Relaxed crystal structures

LuSc22MoSe24S24 (P1), relaxed in HSEsol:
{"group": "P1", "cell": {"a": 11.32, "b": 10.139, "c": 14.22, "alpha": 73.9, "beta": 74.38, "gamma": 88.95}, "sites": [["Mo", "1a", 0.0629, 0.1095, 0.0533], ["Lu", "1a", 0.0473, 0.5752, 0.109], ["Sc", "1a", 0.3954, 0.1106, 0.0528], ["Sc", "1a", 0.7309, 0.1101, 0.0528], ["Sc", "1a", 0.3843, 0.5789, 0.1048], ["Sc", "1a", 0.7153, 0.5783, 0.1048], ["Sc", "1a", 0.0629, 0.1082, 0.5551], ["Sc", "1a", 0.3968, 0.109, 0.5541], ["Sc", "1a", 0.7294, 0.1083, 0.5547], ["Sc", "1a", 0.0499, 0.5777, 0.6054], ["Sc", "1a", 0.3824, 0.5776, 0.6051], ["Sc", "1a", 0.7158, 0.5772, 0.6056], ["Sc", "1a", 0.2822, 0.4211, 0.3931], ["Sc", "1a", 0.6168, 0.4243, 0.3919], ["Sc", "1a", 0.9482, 0.4211, 0.395], ["Sc", "1a", 0.2691, 0.8912, 0.4433], ["Sc", "1a", 0.602, 0.8917, 0.4436], ["Sc", "1a", 0.9358, 0.8907, 0.4438], ["Sc", "1a", 0.2837, 0.4249, 0.8913], ["Sc", "1a", 0.6155, 0.423, 0.8926], ["Sc", "1a", 0.9483, 0.4232, 0.8916], ["Sc", "1a", 0.2655, 0.8948, 0.9459], ["Sc", "1a", 0.6018, 0.8922, 0.9438], ["Sc", "1a", 0.9365, 0.8942, 0.9456], ["Se", "1a", 0.1518, 0.3808, 0.2463], ["Se", "1a", 0.4839, 0.3872, 0.2407], ["Se", "1a", 0.8176, 0.3872, 0.2401], ["Se", "1a", 0.1497, 0.8874, 0.3026], ["Se", "1a", 0.4837, 0.8887, 0.303], ["Se", "1a", 0.8175, 0.8871, 0.3034], ["Se", "1a", 0.1506, 0.3885, 0.7403], ["Se", "1a", 0.484, 0.3874, 0.7403], ["Se", "1a", 0.8165, 0.387, 0.7412], ["Se", "1a", 0.1495, 0.89, 0.8045], ["Se", "1a", 0.4807, 0.889, 0.8049], ["Se", "1a", 0.8176, 0.8891, 0.8048], ["Se", "1a", 0.176, 0.1088, 0.1895], ["Se", "1a", 0.5151, 0.1121, 0.1937], ["Se", "1a", 0.857, 0.108, 0.1894], ["Se", "1a", 0.1818, 0.6106, 0.2584], ["Se", "1a", 0.5142, 0.6139, 0.2563], ["Se", "1a", 0.8392, 0.6118, 0.2638], ["Se", "1a", 0.1822, 0.1129, 0.6945], ["Se", "1a", 0.515, 0.1117, 0.6948], ["Se", "1a", 0.8482, 0.1118, 0.6948], ["Se", "1a", 0.1822, 0.6145, 0.7565], ["Se", "1a", 0.515, 0.6133, 0.7573], ["Se", "1a", 0.8481, 0.6136, 0.7565], ["S", "1a", 0.0738, 0.3618, 0.0189], ["S", "1a", 0.4065, 0.3678, 0.0211], ["S", "1a", 0.74, 0.3674, 0.021], ["S", "1a", 0.0578, 0.8584, 0.0759], ["S", "1a", 0.392, 0.8554, 0.0739], ["S", "1a", 0.7256, 0.8552, 0.0738], ["S", "1a", 0.0734, 0.3663, 0.5222], ["S", "1a", 0.4076, 0.3673, 0.5206], ["S", "1a", 0.7391, 0.3663, 0.5221], ["S", "1a", 0.0596, 0.8534, 0.5731], ["S", "1a", 0.3927, 0.8539, 0.573], ["S", "1a", 0.7259, 0.8534, 0.5731], ["S", "1a", 0.2726, 0.1454, 0.425], ["S", "1a", 0.6065, 0.1464, 0.4243], ["S", "1a", 0.9389, 0.1456, 0.4254], ["S", "1a", 0.2585, 0.633, 0.4764], ["S", "1a", 0.5914, 0.6334, 0.4772], ["S", "1a", 0.9248, 0.6322, 0.4776], ["S", "1a", 0.2686, 0.1494, 0.9245], ["S", "1a", 0.6057, 0.1473, 0.924], ["S", "1a", 0.9424, 0.1485, 0.9243], ["S", "1a", 0.2625, 0.6356, 0.9749], ["S", "1a", 0.592, 0.634, 0.9764], ["S", "1a", 0.9219, 0.6356, 0.9742]]}

LuSc22MoSe24S24 (P1), relaxed in r2SCAN:
{"group": "P1", "cell": {"a": 9.492, "b": 10.325, "c": 20.948, "alpha": 70.98, "beta": 69.24, "gamma": 54.85}, "sites": [["Mo", "1a", 0.1073, 0.0577, 0.0491], ["Lu", "1a", 0.1007, 0.5419, 0.064], ["Sc", "1a", 0.6028, 0.7883, 0.0587], ["Sc", "1a", 0.6113, 0.2848, 0.0587], ["Sc", "1a", 0.1031, 0.0306, 0.3931], ["Sc", "1a", 0.1033, 0.5299, 0.3946], ["Sc", "1a", 0.6025, 0.7805, 0.3931], ["Sc", "1a", 0.6049, 0.2795, 0.3938], ["Sc", "1a", 0.1048, 0.0364, 0.7261], ["Sc", "1a", 0.1048, 0.5367, 0.7255], ["Sc", "1a", 0.6044, 0.7871, 0.7252], ["Sc", "1a", 0.6044, 0.2868, 0.726], ["Sc", "1a", 0.3917, 0.2092, 0.2772], ["Sc", "1a", 0.3913, 0.7095, 0.2738], ["Sc", "1a", 0.8974, 0.9556, 0.276], ["Sc", "1a", 0.8924, 0.4611, 0.2743], ["Sc", "1a", 0.3957, 0.2146, 0.6072], ["Sc", "1a", 0.3958, 0.7147, 0.6069], ["Sc", "1a", 0.8959, 0.9645, 0.6073], ["Sc", "1a", 0.8958, 0.4644, 0.6069], ["Sc", "1a", 0.4007, 0.2199, 0.9381], ["Sc", "1a", 0.3931, 0.7221, 0.9406], ["Sc", "1a", 0.8968, 0.9684, 0.9401], ["Sc", "1a", 0.8941, 0.4735, 0.9376], ["Se", "1a", 0.2003, 0.2814, 0.1777], ["Se", "1a", 0.2019, 0.7705, 0.1844], ["Se", "1a", 0.6941, 0.038, 0.178], ["Se", "1a", 0.6995, 0.5362, 0.1738], ["Se", "1a", 0.197, 0.2854, 0.5092], ["Se", "1a", 0.1964, 0.786, 0.5095], ["Se", "1a", 0.6965, 0.0356, 0.5096], ["Se", "1a", 0.6956, 0.5362, 0.5088], ["Se", "1a", 0.1973, 0.2934, 0.8405], ["Se", "1a", 0.1971, 0.7912, 0.8428], ["Se", "1a", 0.6987, 0.0413, 0.841], ["Se", "1a", 0.6955, 0.5438, 0.8417], ["Se", "1a", 0.2927, 0.9607, 0.1514], ["Se", "1a", 0.3093, 0.4539, 0.1606], ["Se", "1a", 0.7865, 0.721, 0.1625], ["Se", "1a", 0.8267, 0.1941, 0.1494], ["Se", "1a", 0.3033, 0.9587, 0.4912], ["Se", "1a", 0.3031, 0.4582, 0.4924], ["Se", "1a", 0.8022, 0.7084, 0.4923], ["Se", "1a", 0.8037, 0.208, 0.4917], ["Se", "1a", 0.3038, 0.9647, 0.8234], ["Se", "1a", 0.3045, 0.4649, 0.8244], ["Se", "1a", 0.8036, 0.7158, 0.8232], ["Se", "1a", 0.8044, 0.214, 0.8247], ["S", "1a", 0.1026, 0.3126, 0.023], ["S", "1a", 0.1015, 0.8232, 0.0276], ["S", "1a", 0.6027, 0.063, 0.0253], ["S", "1a", 0.6028, 0.5627, 0.0247], ["S", "1a", 0.0968, 0.305, 0.3607], ["S", "1a", 0.0999, 0.803, 0.3621], ["S", "1a", 0.6015, 0.0517, 0.3609], ["S", "1a", 0.6005, 0.5535, 0.3593], ["S", "1a", 0.1018, 0.3096, 0.6921], ["S", "1a", 0.1025, 0.8093, 0.6924], ["S", "1a", 0.602, 0.0594, 0.6922], ["S", "1a", 0.6022, 0.5595, 0.6921], ["S", "1a", 0.3958, 0.9366, 0.3074], ["S", "1a", 0.3981, 0.4334, 0.3101], ["S", "1a", 0.898, 0.6849, 0.3092], ["S", "1a", 0.8969, 0.1863, 0.3073], ["S", "1a", 0.3977, 0.9419, 0.6407], ["S", "1a", 0.3985, 0.4414, 0.6411], ["S", "1a", 0.8985, 0.6916, 0.6408], ["S", "1a", 0.898, 0.1915, 0.6412], ["S", "1a", 0.4022, 0.9486, 0.9699], ["S", "1a", 0.4031, 0.4452, 0.9738], ["S", "1a", 0.8964, 0.6983, 0.9731], ["S", "1a", 0.9056, 0.1963, 0.9696]]}

LuSc22MoSe24S24 (P1), relaxed in r2SCAN:
{"group": "P1", "cell": {"a": 11.494, "b": 10.259, "c": 14.349, "alpha": 74.4, "beta": 74.76, "gamma": 88.76}, "sites": [["Mo", "1a", 0.062, 0.1095, 0.0546], ["Lu", "1a", 0.0489, 0.5765, 0.1085], ["Sc", "1a", 0.3949, 0.1105, 0.0535], ["Sc", "1a", 0.73, 0.1101, 0.0532], ["Sc", "1a", 0.3871, 0.5813, 0.1028], ["Sc", "1a", 0.7183, 0.5804, 0.1029], ["Sc", "1a", 0.063, 0.1087, 0.5557], ["Sc", "1a", 0.3971, 0.11, 0.5543], ["Sc", "1a", 0.7295, 0.109, 0.555], ["Sc", "1a", 0.054, 0.5803, 0.6039], ["Sc", "1a", 0.3866, 0.58, 0.6034], ["Sc", "1a", 0.7196, 0.5799, 0.6041], ["Sc", "1a", 0.2788, 0.4191, 0.3944], ["Sc", "1a", 0.6147, 0.4232, 0.3922], ["Sc", "1a", 0.9451, 0.4195, 0.3965], ["Sc", "1a", 0.2696, 0.8911, 0.4426], ["Sc", "1a", 0.6024, 0.8918, 0.4427], ["Sc", "1a", 0.9363, 0.8906, 0.4431], ["Sc", "1a", 0.279, 0.4221, 0.893], ["Sc", "1a", 0.6111, 0.4205, 0.8938], ["Sc", "1a", 0.9441, 0.4203, 0.8931], ["Sc", "1a", 0.2654, 0.8939, 0.9446], ["Sc", "1a", 0.6015, 0.8917, 0.9425], ["Sc", "1a", 0.9362, 0.8937, 0.9442], ["Se", "1a", 0.1462, 0.3809, 0.2485], ["Se", "1a", 0.4792, 0.388, 0.2424], ["Se", "1a", 0.8146, 0.3881, 0.2408], ["Se", "1a", 0.1493, 0.8878, 0.3021], ["Se", "1a", 0.4833, 0.8898, 0.3019], ["Se", "1a", 0.8172, 0.8881, 0.3027], ["Se", "1a", 0.1459, 0.3883, 0.7429], ["Se", "1a", 0.4791, 0.3875, 0.7428], ["Se", "1a", 0.8115, 0.387, 0.7436], ["Se", "1a", 0.1486, 0.8909, 0.8031], ["Se", "1a", 0.4801, 0.8899, 0.8033], ["Se", "1a", 0.8163, 0.8897, 0.8033], ["Se", "1a", 0.1764, 0.1076, 0.1904], ["Se", "1a", 0.5154, 0.1115, 0.1945], ["Se", "1a", 0.8571, 0.1072, 0.1898], ["Se", "1a", 0.1859, 0.6104, 0.2561], ["Se", "1a", 0.5188, 0.6142, 0.2536], ["Se", "1a", 0.8429, 0.6124, 0.2621], ["Se", "1a", 0.1831, 0.1121, 0.6952], ["Se", "1a", 0.5158, 0.111, 0.6954], ["Se", "1a", 0.849, 0.1109, 0.6956], ["Se", "1a", 0.1868, 0.6143, 0.7539], ["Se", "1a", 0.5192, 0.6133, 0.7546], ["Se", "1a", 0.8527, 0.6133, 0.754], ["S", "1a", 0.0718, 0.3617, 0.0192], ["S", "1a", 0.4049, 0.3674, 0.0207], ["S", "1a", 0.7384, 0.367, 0.0205], ["S", "1a", 0.0593, 0.8596, 0.0732], ["S", "1a", 0.3934, 0.857, 0.0711], ["S", "1a", 0.7271, 0.8569, 0.0709], ["S", "1a", 0.0729, 0.3664, 0.522], ["S", "1a", 0.4079, 0.3677, 0.5195], ["S", "1a", 0.7385, 0.3665, 0.5214], ["S", "1a", 0.0618, 0.8555, 0.5708], ["S", "1a", 0.3949, 0.8562, 0.5706], ["S", "1a", 0.728, 0.8556, 0.5707], ["S", "1a", 0.2709, 0.1439, 0.427], ["S", "1a", 0.6051, 0.145, 0.426], ["S", "1a", 0.9373, 0.144, 0.4275], ["S", "1a", 0.2597, 0.6333, 0.4767], ["S", "1a", 0.5926, 0.634, 0.4773], ["S", "1a", 0.926, 0.6326, 0.478], ["S", "1a", 0.2664, 0.1471, 0.9268], ["S", "1a", 0.6032, 0.1452, 0.926], ["S", "1a", 0.94, 0.1464, 0.9262], ["S", "1a", 0.261, 0.6349, 0.9758], ["S", "1a", 0.5922, 0.634, 0.9762], ["S", "1a", 0.9228, 0.6351, 0.9749]]}
